Relaxed point defects in CuLa15O24 (C2)

Each is one defect in a periodic cell, named by the atoms that it adds and removes. Nearby atoms may have rearranged, and its site needn't be the most stable one. Unless it was free, the lattice is the bulk crystal's, which may come from another functional.

One O vacancy (Cu2La30O47, charge +2), relaxed in r2SCAN:
79
Lattice="7.874 0 -8.0157 -7.942 0 -8.0274 0 11.529 0" pbc="T T T"
Cu -0.049 11.484 -15.989
O 0.028 2.889 -14.142
O -0.156 11.157 -14.14
La 1.938 9.859 -14.002
La -1.803 4.196 -13.811
O 0.125 5.877 -13.764
La 0.192 1.368 -12.422
O 2.28 11.444 -12.15
O -1.799 8.753 -12.067
La -3.994 1.617 -12.028
La -4.004 7.377 -12.003
La 3.924 7.369 -11.976
O 1.659 8.414 -12.011
O -2.29 5.649 -11.881
O -1.79 2.557 -11.817
O 1.839 3.012 -11.834
La -0.26 6.971 -11.805
O 3.914 5.694 -10.261
La 1.884 10.14 -10.298
O -3.98 11.401 -10.292
O -0.159 11.382 -10.208
La -2.024 4.101 -10.005
La -2.142 10.084 -10
O -4.121 2.98 -9.909
O 0.101 5.522 -9.866
O 3.793 8.771 -9.881
O 4.123 2.581 -9.783
La 2.196 4.12 -9.773
O -3.788 8.346 -9.773
La -5.771 9.846 -9.757
La -3.894 1.329 -8.216
O -5.776 5.423 -8.155
La 4.056 7.067 -8.199
O 2.155 11.172 -8.176
O -1.754 2.633 -8.099
O -1.902 5.737 -8.125
O 6.002 11.46 -8.075
La -0.012 0.96 -7.984
Cu -0.01 5.727 -8
O 6.156 8.412 -8.045
O 1.72 2.638 -7.932
O 1.877 5.738 -7.884
O -6.198 8.412 -7.893
O -2.19 11.161 -7.867
O -6.025 11.466 -7.86
La 3.862 1.303 -7.768
O 5.762 5.413 -7.841
La -4.074 7.062 -7.739
O -4.142 2.567 -6.214
La -2.212 4.11 -6.232
O -0.126 5.374 -6.164
O 3.792 8.336 -6.159
O 0.047 8.698 -6.209
La 5.703 9.868 -6.19
O 4.101 2.958 -6.088
O -3.851 8.743 -6.052
La 1.986 4.1 -5.997
La -5.946 4.195 -6.041
La 1.946 10.001 -5.996
O 0.149 0.122 -5.759
O -3.948 5.677 -5.7
La -1.763 10.019 -5.733
O 3.985 11.425 -5.696
La 0.219 7.119 -4.425
O 1.792 2.596 -4.158
O -1.867 3.014 -4.173
O 2.274 5.687 -4.192
La -3.916 1.664 -3.982
O -1.781 8.356 -3.839
O 1.864 8.78 -3.816
O -2.263 11.443 -3.78
La -0.209 1.364 -3.576
O -0.145 5.908 -2.256
La 1.757 4.262 -2.242
La -1.927 4.242 -1.984
La -1.949 9.866 -1.981
O -0.042 2.941 -1.86
O 0.138 11.167 -1.797
La 0.014 6.741 -0.021

One La vacancy (Cu2La29O48, charge -3), loosely relaxed in r2SCAN:
79
Lattice="7.874 0 -8.0157 -7.942 0 -8.0274 0 11.529 0" pbc="T T T"
La -0.06 6.755 -16.021
O -0.029 2.928 -14.187
O -0.256 11.112 -14.192
La -1.811 4.262 -13.764
O 0.101 5.89 -13.787
La 0.16 1.347 -12.459
O -1.941 8.724 -12.253
O 1.733 8.38 -12.231
O 2.204 11.446 -12.229
La -4.006 7.379 -12.006
La -4.006 1.646 -11.942
O -1.791 2.578 -11.869
O -2.289 5.695 -11.852
O 1.763 3.018 -11.814
La -0.277 7.121 -11.641
O -4.022 11.222 -10.693
O -0.193 0.15 -10.335
O 3.857 5.675 -10.302
La 1.688 10.038 -10.284
O -4.11 3.297 -10.215
La -2.009 4.067 -9.997
O -0.087 8.713 -9.959
La 5.818 9.857 -10.04
La -2.011 10.047 -10.018
O 3.718 8.719 -9.915
O 4.114 2.593 -9.817
La 2.15 4.079 -9.762
O 0.107 5.453 -9.848
O -3.8 8.303 -9.805
La -5.688 9.941 -9.78
O -5.816 5.417 -8.177
La 3.992 7.054 -8.242
O 2.119 11.156 -8.166
O 5.886 11.46 -8.161
O -1.306 2.89 -8.062
O -1.941 5.782 -8.129
O 6.102 8.399 -8.101
La -0.053 0.955 -8.029
Cu -0.044 5.727 -7.993
Cu 7.777 11.404 -8.032
O 1.801 2.626 -7.919
O 5.706 5.416 -7.853
O 1.859 5.704 -7.866
O -6.193 8.375 -7.925
O -1.815 10.906 -7.9
O -6.231 11.351 -7.918
La 3.828 1.306 -7.772
La -4.085 7.064 -7.79
La -2.261 4.047 -6.282
O 3.701 8.311 -6.216
La 5.611 9.862 -6.239
O 4.082 3.004 -6.082
La -5.964 4.178 -6.078
O -0.164 5.408 -6.143
O 0.076 8.683 -6.11
O -3.818 8.754 -6.128
La -5.897 9.924 -6.065
O -4.153 2.721 -6.021
La 1.935 4.056 -5.989
La 1.924 10.03 -5.969
La -1.756 10.016 -5.798
O 3.94 11.469 -5.783
O 0.159 0.13 -5.696
O -3.982 5.715 -5.741
La 0.212 7.114 -4.398
O 1.709 2.567 -4.162
O -1.86 3.024 -4.172
O 2.234 5.673 -4.207
La -3.984 1.642 -4.031
La -3.99 7.369 -4.04
O -1.819 8.329 -3.835
O 1.848 8.755 -3.788
O -2.309 11.435 -3.818
La -0.264 1.345 -3.574
La 1.741 4.235 -2.231
O -0.191 5.907 -2.237
La -1.961 4.238 -1.994
O 0.053 11.089 -1.871
O -0.114 2.915 -1.833

One La vacancy (Cu2La29O48, charge -2, atomic moments summing to 0.9 μB), loosely relaxed in r2SCAN:
79
Lattice="7.874 0 -8.0157 -7.942 0 -8.0274 0 11.529 0" pbc="T T T"
La -0.059 6.758 -16.029
O -0.025 2.923 -14.187
O -0.248 11.115 -14.201
La -1.809 4.256 -13.769
O 0.1 5.893 -13.796
La 0.155 1.346 -12.451
O 1.724 8.384 -12.231
O -1.934 8.729 -12.246
O 2.204 11.443 -12.221
La -3.996 1.658 -11.958
La -4.009 7.367 -11.997
La 3.873 7.358 -12.05
O -1.794 2.581 -11.862
O -2.282 5.695 -11.862
O 1.762 3.009 -11.812
La -0.275 7.108 -11.66
O -4.02 11.235 -10.676
O -0.19 0.149 -10.326
O 3.861 5.67 -10.295
La 1.692 10.04 -10.287
O -4.108 3.342 -10.223
La -1.996 4.081 -9.997
La 5.902 4.233 -10.007
O -0.107 8.71 -9.955
La 5.817 9.842 -10.048
La -2.015 10.052 -10.023
O 3.714 8.717 -9.914
O 4.112 2.589 -9.815
La 2.146 4.079 -9.762
O 0.1 5.467 -9.845
O -3.807 8.309 -9.808
La -5.691 9.922 -9.795
O -5.824 5.42 -8.174
La 3.987 7.052 -8.237
O 2.123 11.161 -8.169
O 5.908 11.464 -8.161
O -1.3 2.896 -8.073
O -1.943 5.785 -8.126
O 6.099 8.402 -8.097
La -0.049 0.966 -8.027
Cu -0.048 5.729 -7.99
Cu 7.78 11.405 -8.038
O 1.808 2.621 -7.922
O 5.711 5.417 -7.857
O 1.853 5.702 -7.865
O -6.198 8.399 -7.922
O -1.818 10.898 -7.904
O -6.235 11.366 -7.931
La 3.828 1.313 -7.768
La -4.085 7.059 -7.792
La -2.262 4.04 -6.285
O 3.709 8.312 -6.202
La 5.612 9.861 -6.234
O 4.076 3.004 -6.075
La -5.955 4.176 -6.073
O -0.169 5.411 -6.144
O -3.826 8.749 -6.123
O 0.074 8.688 -6.104
O -4.152 2.712 -6.03
La 1.924 4.052 -5.993
La -5.899 9.916 -6.043
La 1.93 10.031 -5.976
La -1.764 10.014 -5.789
O 3.946 11.472 -5.773
O 0.16 0.13 -5.699
O -3.98 5.713 -5.742
La 0.212 7.107 -4.402
O -1.856 3.025 -4.167
O 2.228 5.667 -4.207
O 1.721 2.562 -4.15
La -3.978 1.645 -4.036
O -1.824 8.315 -3.836
O 1.846 8.76 -3.789
O -2.307 11.429 -3.817
La -0.266 1.342 -3.588
La 1.734 4.243 -2.226
O -0.181 5.894 -2.243
O 0.053 11.085 -1.873
O -0.106 2.904 -1.836

One Cu vacancy (CuLa30O48, charge -3), relaxed in r2SCAN:
79
Lattice="7.874 0 -8.0157 -7.942 0 -8.0274 0 11.529 0" pbc="T T T"
O -0.003 2.916 -14.156
La 1.887 4.21 -14.059
La 1.852 9.937 -14.03
La -1.795 4.247 -13.777
O 0.111 5.874 -13.78
O -0.277 10.903 -13.617
La 0.158 1.302 -12.397
O 1.744 8.326 -12.156
O -1.991 8.695 -12.199
O 2.266 11.472 -12.142
La 3.902 1.657 -12.027
O 1.848 3.071 -11.858
O -1.824 2.616 -11.838
O -2.315 5.66 -11.845
La -0.28 7.148 -11.657
O -3.968 11.476 -10.372
O -0.189 0.142 -10.255
O 3.912 5.672 -10.297
La 1.727 10.007 -10.265
La -1.986 10.008 -10.078
La -2.047 4.136 -10.022
O -4.15 3.036 -9.941
O 0.077 5.424 -9.87
O -0.107 8.699 -9.912
O 3.757 8.71 -9.935
O 4.081 2.605 -9.805
La 2.175 4.14 -9.799
O -3.79 8.332 -9.793
La -5.754 9.958 -9.734
La 4.052 7.11 -8.259
O 5.329 11.268 -8.273
La -3.817 1.273 -8.249
O -5.807 5.412 -8.193
O -1.72 2.716 -8.084
O -1.93 5.766 -8.133
O 6.181 8.396 -8.118
O 2.01 11.152 -8.139
La -0.035 0.982 -8.02
O 1.643 2.718 -7.95
Cu -0.034 5.752 -8.02
La 7.873 6.742 -8.013
O 5.741 5.41 -7.852
O 1.862 5.768 -7.907
O -6.253 8.397 -7.924
O -2.081 11.153 -7.9
La 3.743 1.272 -7.793
La -4.12 7.11 -7.782
O -5.401 11.265 -7.768
La 5.687 9.957 -6.311
O -4.148 2.604 -6.233
La -2.242 4.139 -6.238
O -0.144 5.423 -6.17
O 3.723 8.334 -6.249
O 4.083 3.032 -6.104
O -3.824 8.707 -6.107
O 0.04 8.696 -6.131
La 1.982 4.137 -6.019
La 1.916 10.007 -5.961
O 0.119 0.141 -5.786
La -1.794 10.006 -5.776
O -3.979 5.672 -5.744
O 3.898 11.475 -5.669
La 0.214 7.148 -4.386
O 1.759 2.615 -4.206
O -1.916 3.065 -4.182
O 2.247 5.66 -4.195
La 3.937 1.645 -4.008
La -3.969 7.391 -4.013
La 3.938 7.418 -4.009
O -1.808 8.328 -3.885
O -2.334 11.473 -3.9
O 1.925 8.695 -3.844
La -0.222 1.301 -3.645
O 0.213 10.9 -2.433
La 1.726 4.246 -2.266
O -0.178 5.878 -2.259
La -1.954 4.212 -1.985
La -1.919 9.942 -2.011
O -0.064 2.918 -1.89

One Cu vacancy (CuLa30O48, charge -2, atomic moments summing to 0.9 μB), loosely relaxed in r2SCAN:
79
Lattice="7.874 0 -8.0157 -7.942 0 -8.0274 0 11.529 0" pbc="T T T"
O -0.005 2.901 -14.155
La 1.853 9.929 -14.032
La -1.799 4.25 -13.778
O 0.113 5.871 -13.778
O -0.287 10.889 -13.61
La 0.161 1.313 -12.383
O 1.734 8.342 -12.175
O -1.983 8.705 -12.208
O 2.259 11.465 -12.146
La 3.905 1.642 -12.023
La -4 7.413 -12.037
O 1.848 3.07 -11.866
O -1.824 2.619 -11.837
O -2.319 5.664 -11.843
La -0.284 7.138 -11.661
O -3.972 11.471 -10.358
O -0.191 0.142 -10.264
O 3.905 5.674 -10.299
La 1.74 10.025 -10.258
La -1.983 10.009 -10.069
La -2.049 4.136 -10.018
La 5.913 4.211 -9.995
O -4.151 3.034 -9.943
O 0.075 5.427 -9.872
O -0.095 8.706 -9.929
O 3.756 8.709 -9.948
O 4.078 2.607 -9.809
La 2.172 4.135 -9.8
O -3.788 8.329 -9.798
La -5.731 9.932 -9.732
La 4.051 7.11 -8.261
O 5.32 11.269 -8.293
La -3.8 1.294 -8.248
O -5.803 5.417 -8.192
O -1.725 2.712 -8.081
O -1.928 5.766 -8.131
O 6.177 8.398 -8.113
O 2.008 11.16 -8.136
La -0.036 0.984 -8.022
Cu -0.032 5.754 -8.021
La 7.873 6.74 -8.013
O 1.641 2.714 -7.948
O 5.736 5.413 -7.851
O 1.863 5.768 -7.911
O -6.25 8.401 -7.926
O -2.082 11.161 -7.906
La 3.728 1.29 -7.797
La -4.116 7.105 -7.777
O -5.381 11.264 -7.739
La 5.653 9.934 -6.32
O -4.145 2.603 -6.227
La -2.242 4.143 -6.235
O -0.14 5.424 -6.171
O 3.72 8.333 -6.242
O 4.086 3.029 -6.1
La -5.982 4.211 -6.052
O -3.83 8.709 -6.094
O 0.034 8.7 -6.122
La 1.988 4.139 -6.022
La 1.91 10.011 -5.967
O 0.117 0.144 -5.784
La -1.801 10.015 -5.787
O -3.979 5.673 -5.738
O 3.9 11.473 -5.68
La 0.215 7.138 -4.384
O 1.761 2.621 -4.207
O -1.914 3.063 -4.179
O 2.256 5.668 -4.197
La 3.935 1.641 -4.006
La -3.966 7.389 -4.013
O -1.803 8.339 -3.874
O -2.325 11.463 -3.901
O 1.924 8.698 -3.836
La -0.221 1.312 -3.653
O 0.22 10.885 -2.44
La 1.731 4.252 -2.263
O -0.18 5.877 -2.261
La -1.923 9.931 -2.01
O -0.062 2.914 -1.888

One interstitial O atom (Cu2La30O49, charge -2), loosely relaxed in r2SCAN:
81
Lattice="7.874 0 -8.0157 -7.942 0 -8.0274 0 11.529 0" pbc="T T T"
O 0.003 2.951 -14.166
O -0.165 11.174 -14.22
La 1.856 4.237 -14.044
La -1.929 4.356 -13.81
O 0.101 5.924 -13.771
La 0.141 1.395 -12.47
O 1.725 8.366 -12.191
O -1.919 8.771 -12.239
O 2.211 11.441 -12.246
La 3.89 1.612 -12.032
La 3.886 7.38 -11.972
O -1.849 2.598 -11.85
O 1.819 3.014 -11.858
O -2.267 5.692 -11.723
La -0.293 7.112 -11.619
O -0.221 0.135 -10.289
O 3.882 5.655 -10.282
La 1.703 10.029 -10.275
O -4.019 11.425 -10.323
La -2.052 4.091 -10.024
La 5.831 9.856 -10.003
La -2.01 9.979 -10.021
O -4.163 2.962 -9.9
O 0.055 5.358 -9.872
O -0.108 8.7 -9.893
O 3.745 8.788 -9.935
O 4.091 2.556 -9.837
La 2.16 4.099 -9.782
O -3.783 8.328 -9.787
La -5.696 9.815 -9.835
La -3.9 1.288 -8.26
O -5.785 5.417 -8.16
O 2.073 11.199 -8.181
O 5.998 11.49 -8.152
O -1.785 2.636 -8.082
O -1.963 5.711 -8.123
La 4.067 6.946 -8.08
O 6.158 8.395 -8.063
La -0.026 1.009 -8.032
O 5.947 5.324 -7.996
Cu -0.069 5.71 -8.027
O 1.788 5.753 -7.958
O -6.181 8.414 -7.953
O 1.734 2.665 -7.94
O -2.188 11.177 -7.869
O -6.029 11.47 -7.936
La 3.815 1.298 -7.804
La -4.072 7.076 -7.795
O 3.711 8.533 -6.305
O -4.182 2.552 -6.234
La -2.242 4.103 -6.245
O -0.146 5.404 -6.172
La 5.665 9.893 -6.25
O 4.134 2.837 -6.125
O 4.003 5.74 -6.061
O -0.004 8.704 -6.15
O -3.833 8.752 -6.104
La 2.161 4.281 -5.998
La -5.944 9.855 -6.024
La 1.895 10.016 -6.035
O 0.101 0.151 -5.778
La -1.787 10.023 -5.767
O -3.948 5.677 -5.699
O 3.934 11.446 -5.727
La 0.174 7.114 -4.4
O 1.792 2.612 -4.159
O -1.894 2.964 -4.223
La 3.92 7.259 -4.216
La 3.927 1.61 -4.019
O 2.11 5.693 -4.01
O 1.849 8.765 -3.873
O -1.818 8.363 -3.826
O -2.296 11.436 -3.818
La -0.219 1.346 -3.628
O -0.2 5.892 -2.28
La 1.714 4.222 -2.221
La -1.948 4.226 -2.035
O -0.089 2.879 -1.889
O 0.132 11.114 -1.873
La 0.013 6.734 -0.02
Cu 0.02 11.475 -0.032

One interstitial O atom (Cu2La30O49, charge -1, atomic moments summing to 0.9 μB), relaxed in r2SCAN:
81
Lattice="7.874 0 -8.0157 -7.942 0 -8.0274 0 11.529 0" pbc="T T T"
La -0.071 6.737 -16.038
O -0.018 2.946 -14.157
O -0.168 11.171 -14.219
La 1.863 4.234 -14.046
O 0.089 5.905 -13.769
La -1.883 4.303 -13.739
La 0.15 1.37 -12.45
O 1.732 8.368 -12.196
O -1.917 8.763 -12.235
O 2.209 11.444 -12.234
La 3.895 1.623 -12.033
La 3.893 7.379 -12.006
O 1.816 3.006 -11.858
O -1.842 2.605 -11.842
O -2.264 5.7 -11.722
La -0.268 7.113 -11.606
O -0.214 0.132 -10.29
O 3.883 5.682 -10.284
La 1.701 10.023 -10.274
O -4.017 11.416 -10.314
La -2.064 4.101 -10.005
La 5.859 9.852 -10.026
La -1.994 9.98 -10.024
O -4.172 2.957 -9.902
O 0.054 5.358 -9.869
O -0.1 8.696 -9.886
O 3.753 8.777 -9.933
O 4.094 2.561 -9.828
La 2.166 4.109 -9.796
O -3.793 8.306 -9.832
La -5.714 9.825 -9.826
La -3.904 1.284 -8.252
O -5.805 5.412 -8.167
La 3.995 7.042 -8.152
O 2.081 11.198 -8.182
O 5.996 11.48 -8.162
O -1.788 2.636 -8.08
O -1.965 5.712 -8.114
O 6.127 8.395 -8.078
La -0.031 1.001 -8.024
Cu -0.072 5.708 -8.024
O 1.787 5.743 -7.955
O 1.732 2.662 -7.944
O 5.801 5.367 -7.917
O -6.199 8.403 -7.948
O -2.182 11.169 -7.882
O -6.035 11.469 -7.933
La 3.833 1.288 -7.796
La -4.08 7.058 -7.805
O 3.712 8.517 -6.288
O -4.183 2.56 -6.232
La -2.24 4.102 -6.238
O -0.139 5.384 -6.168
La 5.665 9.897 -6.249
O 4.131 2.83 -6.115
O 4.034 5.71 -6.107
O -3.833 8.744 -6.129
O 0.014 8.705 -6.146
La 2.12 4.198 -6.036
La -5.941 9.864 -6.021
La 1.907 10.029 -6.027
O 0.106 0.149 -5.77
La -1.783 10.024 -5.773
O -3.959 5.673 -5.719
O 3.945 11.441 -5.726
La 0.199 7.122 -4.416
O 1.782 2.614 -4.181
O -1.903 3 -4.185
O 2.19 5.7 -4.107
La 3.958 7.339 -4.15
La 3.93 1.596 -4.016
O 1.873 8.766 -3.864
O -1.806 8.354 -3.846
O -2.293 11.439 -3.819
La -0.232 1.358 -3.626
La 1.726 4.242 -2.25
O -0.192 5.884 -2.26
La -1.962 4.221 -2.008
O -0.077 2.907 -1.885
O 0.133 11.132 -1.877
Cu 0.016 11.477 -0.032

One interstitial La atom (Cu2La31O48, charge +3), loosely relaxed in r2SCAN:
81
Lattice="7.874 0 -8.0157 -7.942 0 -8.0274 0 11.529 0" pbc="T T T"
O -0.045 2.96 -14.244
O -0.17 11.157 -14.238
La 1.842 4.229 -14.111
La -1.842 4.276 -13.859
O 0.073 5.924 -13.831
La 0.178 1.403 -12.54
O -1.866 8.789 -12.332
O 2.263 11.456 -12.28
O 1.751 8.399 -12.24
La 3.878 1.712 -12.052
La -3.973 7.421 -12.065
O -1.857 2.599 -11.908
O 1.807 3.05 -11.929
O -2.305 5.706 -11.88
La -0.248 7.115 -11.788
La -2.039 10.357 -10.474
O -4.073 0.002 -10.376
O -0.14 0.198 -10.39
O 3.873 5.728 -10.372
La 1.753 10.085 -10.355
La -2.042 4.093 -10.104
O 3.749 8.794 -9.998
La 5.871 9.916 -10.031
O -4.164 3.023 -9.93
La 2.184 4.119 -9.86
O 0.087 5.428 -9.915
O -0.175 8.751 -9.883
O 4.085 2.606 -9.844
La -5.733 9.923 -9.822
O -3.546 8.406 -9.736
La -3.914 1.352 -8.308
La 3.967 7.114 -8.304
O 6.001 0.003 -8.172
O -5.944 5.433 -8.228
O -1.875 5.814 -8.191
O 6.069 8.439 -8.155
O 2.116 11.173 -8.205
La -0.007 0.969 -8.076
O -1.8 2.621 -8.142
Cu 0.02 5.595 -8.068
La 7.764 6.768 -8.077
La -1.314 8.185 -8.106
O -2.01 10.902 -8.056
O 1.702 2.662 -7.978
O 1.865 5.715 -7.959
O -6.253 8.432 -8.01
O 5.678 5.47 -7.911
O -6.026 11.517 -7.945
La 3.831 1.344 -7.835
La -4.364 7.04 -7.827
O -4.177 2.58 -6.298
La -2.275 4.117 -6.283
O -0.044 8.722 -6.326
O -3.74 8.769 -6.255
La 5.658 9.899 -6.342
O 4.057 3.003 -6.161
O -0.149 5.447 -6.226
O 3.705 8.365 -6.239
La 1.973 4.138 -6.05
La -5.929 9.913 -6.061
La 1.945 10.071 -6.023
O 0.103 0.152 -5.766
O -4.004 5.708 -5.834
O 3.935 11.458 -5.739
La -1.84 10.253 -5.633
La 0.225 7.156 -4.389
O 1.736 2.667 -4.213
O -1.916 3.072 -4.238
O 2.253 5.749 -4.226
La 3.878 1.696 -4.083
La -3.937 7.405 -4.068
O -1.773 8.493 -3.922
O 1.872 8.807 -3.851
O -2.305 0.024 -3.779
La -0.237 1.426 -3.591
O -0.216 5.952 -2.354
La 1.707 4.292 -2.299
La -1.989 4.276 -2.035
O -0.089 2.988 -1.903
O 0.144 11.172 -1.882
Cu 0.017 11.519 -0.039

One interstitial La atom (Cu2La31O48, charge +2, atomic moments summing to 0.9 μB), loosely relaxed in r2SCAN:
81
Lattice="7.874 0 -8.0157 -7.942 0 -8.0274 0 11.529 0" pbc="T T T"
O -0.044 2.954 -14.239
O -0.169 11.169 -14.241
La 1.843 4.228 -14.103
La -1.842 4.271 -13.861
O 0.073 5.922 -13.839
La 0.172 1.411 -12.525
O -1.867 8.798 -12.323
O 2.254 11.456 -12.275
O 1.745 8.402 -12.247
La -3.975 7.438 -12.064
O -1.856 2.61 -11.905
O 1.818 3.037 -11.932
O -2.321 5.717 -11.909
La -0.243 7.088 -11.784
O -4.061 0.004 -10.375
O -0.143 0.191 -10.378
O 3.895 5.733 -10.39
La 1.749 10.076 -10.357
La -2.041 10.33 -10.434
La -2.03 4.141 -10.094
O 0.082 5.388 -10.003
O 3.749 8.805 -10
La 5.871 9.915 -10.037
O -4.171 3.022 -9.93
La 2.173 4.155 -9.852
O -0.162 8.726 -9.878
O 4.084 2.606 -9.848
La -5.731 9.924 -9.825
O -3.574 8.419 -9.748
La -3.907 1.371 -8.309
La 3.962 7.096 -8.301
O 5.994 0.01 -8.176
O -5.945 5.425 -8.225
O -2.033 5.829 -8.207
O 2.107 11.179 -8.209
La -0.011 0.985 -8.07
O -1.797 2.634 -8.146
Cu 0.05 5.549 -8.064
La 7.77 6.768 -8.079
La -1.264 8.075 -8.1
O 6.095 8.459 -8.149
O 1.694 2.669 -7.979
O -6.261 8.445 -8.013
O -2.01 10.92 -8.043
O -6.027 11.527 -7.95
O 5.694 5.463 -7.912
O 2.002 5.707 -7.937
La 3.818 1.36 -7.838
La -4.349 7.023 -7.829
O -4.184 2.584 -6.303
La -2.261 4.151 -6.29
O -0.036 8.707 -6.325
O -3.747 8.77 -6.251
La 5.656 9.908 -6.334
O 4.06 3.004 -6.16
O 3.713 8.379 -6.241
La 1.96 4.172 -6.056
O -0.174 5.416 -6.138
La -5.928 9.917 -6.064
La 1.948 10.063 -6.024
O 0.106 0.145 -5.771
O -4.025 5.71 -5.808
La -1.841 10.236 -5.653
O 3.924 11.466 -5.745
La 0.221 7.13 -4.395
O 1.741 2.663 -4.208
O -1.931 3.064 -4.234
O 2.264 5.755 -4.204
La 3.887 1.706 -4.081
La -3.943 7.414 -4.07
La -3.993 1.715 -4.045
O -1.773 8.484 -3.924
O 1.872 8.82 -3.857
O -2.305 0.015 -3.796
La -0.242 1.436 -3.609
La 1.709 4.287 -2.298
O -0.214 5.949 -2.346
La -1.988 4.273 -2.035
O -0.091 2.982 -1.907
O 0.14 11.183 -1.89
Cu 0.014 0.002 -0.045

One interstitial Cu atom (Cu3La30O48, charge +3, atomic moments summing to 1.9 μB), loosely relaxed in r2SCAN:
81
Lattice="7.874 0 -8.0157 -7.942 0 -8.0274 0 11.529 0" pbc="T T T"
O -0.146 2.782 -14.528
O -0.097 11.095 -14.203
La -1.925 4.347 -13.769
O 0.073 5.783 -13.813
La 0.161 1.268 -12.362
O 1.758 8.314 -12.192
O -1.917 8.782 -12.243
O 2.213 11.439 -12.189
La 3.887 1.619 -12.032
O -1.81 2.627 -11.951
O 1.722 2.999 -11.922
O -2.325 5.68 -11.855
La -0.256 7.116 -11.622
O -0.208 0.138 -10.322
O 3.834 5.68 -10.307
La 1.715 9.994 -10.258
O -3.987 11.44 -10.339
La 5.783 4.354 -10.085
O -4.155 3 -9.952
La -2.036 4.101 -10.036
La -1.981 9.972 -10.006
O 0.05 5.406 -9.861
O -0.09 8.682 -9.92
O 3.781 8.752 -9.928
O 4.063 2.604 -9.824
La 2.1 4.118 -9.803
O -3.776 8.299 -9.828
La -5.676 9.817 -9.822
La -3.867 1.293 -8.273
O -5.816 5.374 -8.182
La 3.954 7.102 -8.235
O 2.081 11.202 -8.173
O 6.272 0.463 -8.093
O -1.784 2.63 -8.111
O -1.953 5.689 -8.126
O 6.151 8.51 -8.083
La -0.063 0.962 -8.023
Cu 7.182 2.097 -8.022
Cu -0.065 5.727 -8.012
La 7.866 6.747 -8.015
Cu -7.758 11.371 -8.018
O 1.664 2.654 -7.934
O 5.677 5.448 -7.883
O 1.831 5.713 -7.896
O -6.177 8.367 -7.935
O -2.163 11.171 -7.877
O -5.918 11.382 -7.906
La 3.696 1.377 -7.78
La -4.062 7.035 -7.81
La -2.232 4.073 -6.252
O -4.178 2.561 -6.225
O -0.18 5.413 -6.162
O 3.76 8.356 -6.223
La 5.671 9.882 -6.194
O 4.021 3.031 -6.106
O -3.784 8.675 -6.112
O 0.036 8.699 -6.135
La 1.901 4.117 -5.995
La -5.941 4.25 -6.045
La -5.87 9.811 -5.993
La 1.927 9.99 -6.031
La -1.777 9.999 -5.789
O 3.966 11.474 -5.78
O 0.129 0.143 -5.722
O -4.006 5.609 -5.728
La 0.212 7.13 -4.418
O 2.253 5.657 -4.158
O 1.697 2.617 -4.092
O -1.836 3.007 -4.137
La 3.929 1.617 -4.011
La -3.969 7.363 -4.018
La 3.941 7.394 -4.011
O 1.882 8.757 -3.856
O -1.776 8.374 -3.788
O -2.281 11.443 -3.816
La -0.248 1.281 -3.68
La 1.763 4.283 -2.259
O -0.182 5.809 -2.25
La -2.002 9.842 -2.046
O 0.174 11.115 -1.837
O -0.18 2.818 -1.552

One interstitial Cu atom (Cu3La30O48, charge +2, atomic moments summing to 0.9 μB), relaxed in r2SCAN:
81
Lattice="7.874 0 -8.0157 -7.942 0 -8.0274 0 11.529 0" pbc="T T T"
O -0.093 2.87 -14.466
O -0.122 11.111 -14.232
La -1.884 4.337 -13.778
O 0.084 5.845 -13.799
La 0.159 1.303 -12.398
O 1.761 8.326 -12.193
O -1.912 8.786 -12.248
O 2.205 11.449 -12.214
La 3.881 1.628 -12.038
O -1.817 2.624 -11.929
O 1.73 3.012 -11.911
O -2.312 5.679 -11.85
La -0.256 7.122 -11.621
O -0.204 0.143 -10.327
O 3.849 5.672 -10.303
La 1.715 10.012 -10.275
O -3.979 11.444 -10.343
La -2.044 4.104 -10.031
La 5.82 4.303 -10.046
La 5.858 9.87 -10.05
La -1.972 9.984 -10.016
O -4.162 2.998 -9.944
O 0.055 5.402 -9.857
O -0.084 8.696 -9.917
O 3.77 8.752 -9.926
O 4.049 2.591 -9.829
La 2.115 4.113 -9.796
O -3.763 8.294 -9.836
La -5.663 9.815 -9.827
La -3.878 1.293 -8.272
O 6.21 0.351 -8.198
O -5.816 5.39 -8.182
La 3.964 7.096 -8.24
O 2.088 11.197 -8.175
O -1.786 2.633 -8.108
O -1.949 5.695 -8.123
O 6.143 8.499 -8.092
Cu -7.791 11.342 -8.063
La -0.057 0.967 -8.023
Cu -0.06 5.721 -8.007
La 7.861 6.759 -8.016
Cu 7.173 2.045 -7.925
O 1.675 2.648 -7.925
O 5.684 5.455 -7.868
O 1.837 5.71 -7.89
O -6.175 8.372 -7.944
O -2.166 11.174 -7.879
O -5.934 11.378 -7.925
La 3.724 1.362 -7.789
La -4.061 7.044 -7.802
O -4.181 2.567 -6.229
La -2.239 4.082 -6.246
O -0.172 5.404 -6.157
O 3.754 8.355 -6.229
La 5.668 9.887 -6.213
O 4.039 3.023 -6.107
O -3.793 8.696 -6.112
O 0.039 8.695 -6.134
La 1.919 4.113 -5.984
La -5.965 4.26 -6.044
La -5.887 9.82 -6.004
La 1.919 9.997 -6.024
La -1.769 10.006 -5.78
O 3.964 11.474 -5.772
O 0.126 0.14 -5.73
O -3.989 5.633 -5.734
La 0.211 7.127 -4.408
O 1.698 2.609 -4.094
O -1.852 3.011 -4.142
O 2.249 5.649 -4.147
La 3.928 1.622 -4.01
La -3.958 7.363 -4.016
La 3.945 7.38 -4.022
O 1.892 8.746 -3.859
O -1.779 8.381 -3.799
O -2.294 11.453 -3.822
La -0.261 1.295 -3.627
La 1.715 4.245 -2.223
O -0.188 5.822 -2.248
O 0.187 11.055 -1.882
O -0.199 2.792 -1.553
